Relaxed structures: R-3m Y2C(0001) on Fm-3m Th(111)

1 cell of Y2C(0001) on 1 of Th(111), with [2-1-10] along [10-1]; the film is strained by −1.6% and −1.6% in the plane and +1.4% along its normal. The learned potential PET-MAD placed the film on the substrate, for up to three pairs of terminations. DFT then relaxed up to 6 Å on each side of the interface, with the rest of the substrate held and the rest of the film rigid, and the same atoms of each slab alone.

The interface (2 C, 4 Th and 4 Y atoms), relaxed in r2SCAN+rVV10:
10
Lattice="3.551 0 0 -1.7755 3.0753 0 0 0 33.6" pbc="T T F"
Th 0 0.036 6.602
Th 1.775 1.033 9.353
Th 0.027 2.073 12.227
Th 0.019 0.073 15.077
Y 1.78 1.186 18.234
C 0 0.167 19.598
Y 0.004 2.216 20.937
Y 0.053 0.167 24.336
C 0.048 2.215 25.727
Y 1.827 1.191 27.048

The strained slab of R-3m Y2C(0001) alone (2 C and 4 Y atoms), relaxed in r2SCAN+rVV10:
6
Lattice="3.551 0 0 -1.7755 3.0753 0 0 0 22.4" pbc="T T F"
Y 1.789 1.297 6.873
C 0.018 0.269 8.125
Y 0.016 2.32 9.57
Y 0.006 0.239 12.904
C 0.002 2.286 14.295
Y 1.781 1.263 15.616
